Relaxed structures: BaSrZnAs2

In BaSrZnAs2, one Zn atom in 6 was replaced by Al, Ga or Sb. All runs used one cell of 30 atoms, in which the atoms and the lattice relaxed.

BaSrZnAs2 (Cmc21), relaxed in r2SCAN+D4:
{"group": "Cmc2_1", "cell": {"a": 4.412, "b": 17.115, "c": 7.566}, "sites": [["As", "4a", 0, 0.1593, 0.4152], ["As", "4a", 0, 0.4416, 0.4794], ["Ba", "4a", 0, 0.2058, 0.0039], ["Sr", "4a", 0, 0.0293, 0.6868], ["Zn", "4a", 0, 0.4113, 0.8377]]}

Al substituting for Zn in BaSrZnAs2 (Cmc21), 1 in 6, relaxed in r2SCAN:
30
Lattice="4.4551 -0.002 -7.5914 -6.6856 8.5761 0.0006 6.6829 8.574 0.0024" pbc="T T T"
As 4.46 7.53 -7.525
As -0.007 7.56 -7.429
As 8.911 7.552 -7.427
As 4.457 2.698 -6.919
As 2.223 11.281 -6.902
As 6.682 11.295 -6.942
Zn -0.014 10.081 -6.413
Zn 8.908 10.108 -6.335
Zn 4.467 10.174 -6.329
Sr 2.246 8.108 -5.254
Sr -2.247 8.093 -5.233
Sr 6.678 8.078 -5.239
Ba 0.003 3.494 -3.843
Ba 4.45 3.517 -3.826
Ba 2.231 12.108 -3.805
As 4.46 9.579 -3.655
As 2.219 1.006 -3.636
As 0.002 9.497 -3.576
As -0.007 14.434 -3.16
As -2.18 5.892 -3.125
As 2.183 5.894 -3.146
Zn 4.468 7.038 -2.559
Zn 2.207 15.629 -2.554
Al 0.001 7.061 -2.531
Sr -2.288 9.104 -1.404
Sr 2.295 9.097 -1.406
Sr 6.672 9.061 -1.422
Ba -0.007 13.629 -0.053
Ba -2.24 5.028 -0.027
Ba 2.237 5.019 -0.033

Al substituting for Zn in BaSrZnAs2 (Cmc21), 1 in 6, relaxed in PBEsol:
30
Lattice="4.4058 -0.0017 -7.4917 -6.6113 8.4505 0.0004 6.6094 8.4491 0.0023" pbc="T T T"
As 4.412 7.426 -7.411
As -0.007 7.436 -7.329
As 8.813 7.434 -7.333
As 6.609 11.146 -6.855
As 4.407 2.679 -6.826
As 2.2 11.132 -6.814
Zn -0.011 9.939 -6.294
Zn 4.418 10.003 -6.262
Zn 8.808 9.962 -6.253
Sr -2.227 7.965 -5.168
Sr 2.224 7.978 -5.185
Sr 6.607 7.953 -5.168
Ba 0 3.45 -3.798
Ba 4.4 3.473 -3.774
Ba 2.208 11.935 -3.759
As 2.193 1.001 -3.588
As 4.413 9.446 -3.605
As 0.001 9.387 -3.547
As -2.172 5.786 -3.087
As 2.174 5.788 -3.106
As -0.005 14.205 -3.12
Zn 4.425 6.942 -2.521
Al 0.001 6.953 -2.506
Zn 2.18 15.4 -2.511
Sr 6.603 8.943 -1.4
Sr -2.263 8.978 -1.388
Sr 2.267 8.972 -1.393
Ba -0.007 13.419 -0.054
Ba -2.213 4.947 -0.027
Ba 2.211 4.939 -0.031

Al substituting for Zn in BaSrZnAs2 (Cmc21), 1 in 6, relaxed in HSE06:
30
Lattice="4.4667 0.0024 -7.6046 -6.6999 8.5631 -0.0026 6.6996 8.5629 -0.003" pbc="T T T"
As 4.471 7.528 -7.538
As 8.935 7.547 -7.442
As -0.007 7.55 -7.443
As 6.701 11.294 -6.964
As 4.469 2.712 -6.928
As 2.229 11.279 -6.922
Zn -0.012 10.069 -6.432
Zn 4.479 10.145 -6.366
Zn 8.931 10.094 -6.358
Sr 2.247 8.093 -5.258
Sr -2.248 8.078 -5.238
Sr 6.7 8.066 -5.243
Ba 0.003 3.494 -3.861
Ba 4.457 3.512 -3.836
Ba 2.244 12.089 -3.825
As 4.471 9.567 -3.664
As 2.225 1.01 -3.636
As 0.003 9.487 -3.58
As -0.004 14.403 -3.175
As -2.173 5.884 -3.126
As 2.178 5.886 -3.145
Zn 4.48 7.026 -2.567
Zn 2.216 15.603 -2.565
Al 0.002 7.059 -2.536
Sr -2.288 9.089 -1.407
Sr 2.299 9.084 -1.411
Sr 6.689 9.059 -1.423
Ba -0.002 13.613 -0.074
Ba -2.239 5.024 -0.04
Ba 2.244 5.019 -0.041

Ga substituting for Zn in BaSrZnAs2 (Cmc21), 1 in 6, relaxed in r2SCAN:
30
Lattice="4.4607 0.0011 -7.6028 -6.6925 8.5635 -0.002 6.6915 8.5628 -0.001" pbc="T T T"
As 4.465 7.543 -7.457
As -0.009 7.561 -7.438
As 8.926 7.558 -7.442
As 6.689 11.278 -6.953
As 4.459 2.712 -6.945
As 2.233 11.266 -6.938
Zn -0.01 10.071 -6.414
Zn 4.471 10.112 -6.354
Zn 8.92 10.084 -6.367
Sr 2.238 8.092 -5.25
Sr -2.248 8.08 -5.238
Sr 6.697 8.074 -5.234
Ba 0 3.519 -3.844
Ba 4.466 3.51 -3.841
Ba 2.224 12.076 -3.832
As 2.225 1.017 -3.637
As -0.001 9.549 -3.619
As 4.467 9.576 -3.65
As 0 14.415 -3.165
As -2.246 5.876 -3.132
As 2.247 5.879 -3.149
Zn 4.489 7.036 -2.577
Zn 2.2 15.606 -2.571
Ga 0.001 7.043 -2.545
Sr -2.262 9.06 -1.418
Sr 2.266 9.059 -1.418
Sr 6.684 9.057 -1.426
Ba -0.005 13.601 -0.063
Ba -2.245 5.02 -0.03
Ba 2.246 5.017 -0.031

Ga substituting for Zn in BaSrZnAs2 (Cmc21), 1 in 6, relaxed in PBEsol:
30
Lattice="4.4084 0.0048 -7.4958 -6.6121 8.4447 -0.005 6.6147 8.4468 -0.0041" pbc="T T T"
As 4.414 7.431 -7.36
As -0.005 7.444 -7.338
As 8.822 7.444 -7.344
As 6.614 11.142 -6.864
As 4.406 2.693 -6.842
As 2.21 11.13 -6.842
Zn -0.007 9.945 -6.302
Zn 4.421 9.979 -6.273
Zn 8.815 9.958 -6.275
Sr -2.221 7.965 -5.172
Sr 2.215 7.976 -5.182
Sr 6.622 7.959 -5.166
Ba -0.002 3.471 -3.797
Ba 4.404 3.473 -3.783
Ba 2.202 11.921 -3.782
As 2.199 1.01 -3.585
As 0.002 9.438 -3.58
As 4.417 9.449 -3.603
As -2.209 5.778 -3.099
As 2.211 5.784 -3.109
As 0.003 14.2 -3.132
Ga 0.001 6.947 -2.512
Zn 4.439 6.944 -2.529
Zn 2.18 15.394 -2.526
Sr -2.235 8.949 -1.401
Sr 2.242 8.947 -1.405
Sr 6.61 8.947 -1.407
Ba 0 13.407 -0.071
Ba -2.215 4.942 -0.036
Ba 2.221 4.938 -0.031

Ga substituting for Zn in BaSrZnAs2 (Cmc21), 1 in 6, relaxed in HSE06:
30
Lattice="4.4711 0.0026 -7.6102 -6.7059 8.5602 -0.0024 6.7061 8.5603 -0.0032" pbc="T T T"
As 4.474 7.538 -7.476
As -0.008 7.555 -7.444
As 8.946 7.554 -7.449
As 6.706 11.288 -6.965
As 4.469 2.722 -6.949
As 2.238 11.274 -6.946
Zn -0.008 10.073 -6.423
Zn 4.481 10.117 -6.367
Zn 8.939 10.088 -6.375
Sr 2.243 8.084 -5.25
Sr -2.25 8.074 -5.239
Sr 6.714 8.068 -5.236
Ba 0.002 3.513 -3.858
Ba 4.47 3.505 -3.85
Ba 2.237 12.068 -3.845
As 4.477 9.572 -3.655
As 2.229 1.018 -3.638
As 0.001 9.536 -3.612
As 0 14.396 -3.178
As -2.232 5.873 -3.134
As 2.233 5.874 -3.145
Zn 4.497 7.032 -2.579
Zn 2.207 15.597 -2.574
Ga 0.002 7.047 -2.544
Sr -2.268 9.06 -1.414
Sr 2.275 9.06 -1.414
Sr 6.699 9.06 -1.423
Ba -0.002 13.601 -0.079
Ba -2.247 5.022 -0.042
Ba 2.251 5.02 -0.034

Sb substituting for Zn in BaSrZnAs2 (Cmc21), 1 in 6, relaxed in r2SCAN (doubtful: the result may have an error that comes from the set-up or the analysis):
30
Lattice="4.4736 0.0545 -7.4991 -6.715 8.811 -0.0653 6.708 8.8055 -0.0636" pbc="T T T"
Ba 2.193 5.171 -7.526
As 0.014 7.869 -7.44
As 8.935 7.872 -7.449
As 4.454 7.83 -7.22
As 4.454 2.86 -6.957
As 6.685 11.635 -6.95
As 2.275 11.666 -7.046
Zn 8.956 10.428 -6.362
Zn -0.002 10.535 -6.348
Zn 4.457 10.511 -6.268
Sr -2.204 8.395 -5.215
Sr 2.142 8.387 -5.184
Sr 6.757 8.385 -5.213
Ba 2.17 12.453 -3.908
Ba 4.526 3.64 -3.825
As -0.005 10.131 -3.786
Ba 0.003 3.558 -3.706
As 4.455 9.884 -3.684
As 2.258 1.091 -3.606
As -2.501 6.011 -3.278
As 2.494 6.016 -3.282
As 0 14.903 -3.272
Zn 4.551 7.295 -2.594
Zn 2.157 16.096 -2.635
Sb -0.015 6.663 -2.191
Sr -2.173 9.3 -1.528
Sr 2.16 9.31 -1.515
Sr 6.717 9.318 -1.467
Ba 2.27 5.124 -0.057
Ba 0.004 14.029 -0.127

Sb substituting for Zn in BaSrZnAs2 (Cmc21), 1 in 6, relaxed in PBEsol (doubtful: the result may have an error that comes from the set-up or the analysis):
30
Lattice="4.4392 0.0336 -7.4277 -6.661 8.6227 -0.04 6.6565 8.6192 -0.0397" pbc="T T T"
As 0.012 7.677 -7.333
As 8.87 7.674 -7.344
As 4.426 7.648 -7.115
As 4.425 2.801 -6.879
As 2.252 11.408 -6.925
As 6.638 11.388 -6.839
Zn 8.89 10.187 -6.281
Zn -0.001 10.255 -6.287
Zn 4.426 10.242 -6.19
Sr -2.197 8.186 -5.139
Sr 2.144 8.187 -5.11
Sr 6.706 8.188 -5.134
Ba 4.503 3.564 -3.797
Ba 2.135 12.187 -3.84
Ba 0 3.499 -3.675
As -0.003 9.866 -3.702
As 2.241 1.065 -3.56
As 4.425 9.674 -3.603
As -2.488 5.844 -3.226
As 2.477 5.856 -3.226
As -0.001 14.557 -3.179
Zn 4.517 7.149 -2.569
Zn 2.141 15.762 -2.589
Sb -0.012 6.579 -2.197
Sr -2.172 9.114 -1.471
Sr 2.169 9.125 -1.456
Sr 6.662 9.124 -1.426
Ba 2.253 5.016 -0.068
Ba 0.003 13.714 -0.083
Ba -2.261 5.01 -0.039

Sb substituting for Zn in BaSrZnAs2 (Cmc21), 1 in 6, relaxed in r2SCAN+D4 (doubtful: the result may have an error that comes from the set-up or the analysis):
30
Lattice="4.4597 0.0536 -7.4486 -6.6947 8.7947 -0.0641 6.6873 8.7889 -0.0621" pbc="T T T"
Ba 2.188 5.167 -7.461
As 0.013 7.85 -7.391
As 8.907 7.853 -7.398
As 4.439 7.817 -7.166
As 2.266 11.648 -7.007
As 4.44 2.859 -6.918
As 6.665 11.619 -6.908
Zn 8.929 10.414 -6.317
Zn -0.001 10.522 -6.31
Zn 4.442 10.491 -6.23
Sr -2.196 8.38 -5.183
Sr 6.737 8.372 -5.178
Sr 2.13 8.371 -5.148
Ba 2.167 12.423 -3.869
Ba 4.512 3.628 -3.786
As -0.008 10.114 -3.757
Ba 0.001 3.55 -3.666
As 4.439 9.864 -3.656
As 2.252 1.09 -3.582
As -2.489 5.995 -3.268
As 2.484 5.994 -3.27
As 0 14.867 -3.259
Zn 4.535 7.277 -2.577
Zn 2.151 16.059 -2.617
Sb -0.011 6.654 -2.183
Sr -2.166 9.28 -1.519
Sr 2.153 9.293 -1.503
Sr 6.696 9.298 -1.46
Ba 0.004 14.002 -0.113
Ba 2.261 5.122 -0.04

Sb substituting for Zn in BaSrZnAs2 (Cmc21), 1 in 6, relaxed in HSE06 (doubtful: the result may have an error that comes from the set-up or the analysis):
30
Lattice="4.471 0.0684 -7.5071 -6.7091 8.8308 -0.0803 6.7062 8.8284 -0.0785" pbc="T T T"
As 0.014 7.903 -7.46
As 8.936 7.913 -7.469
As 4.451 7.828 -7.248
As 2.28 11.719 -7.092
As 4.447 2.895 -6.97
As 6.682 11.686 -6.981
Zn 8.954 10.474 -6.387
Zn 0.004 10.587 -6.369
Zn 4.453 10.571 -6.295
Sr -2.194 8.421 -5.225
Sr 2.13 8.4 -5.193
Sr 6.758 8.414 -5.233
Ba 2.187 12.472 -3.953
Ba 4.513 3.64 -3.838
As -0.002 10.184 -3.809
Ba 0.006 3.566 -3.718
As 4.453 9.908 -3.713
As 2.255 1.101 -3.608
As -2.483 6.039 -3.271
As 2.478 6.038 -3.253
As 0.004 14.933 -3.327
Zn 2.157 16.139 -2.654
Zn 4.554 7.318 -2.594
Sb -0.007 6.666 -2.195
Sr -2.157 9.316 -1.548
Sr 2.147 9.331 -1.533
Sr 6.717 9.359 -1.476
Ba 0.01 14.07 -0.187
Ba -2.279 5.124 -0.053
Ba 2.262 5.139 -0.05
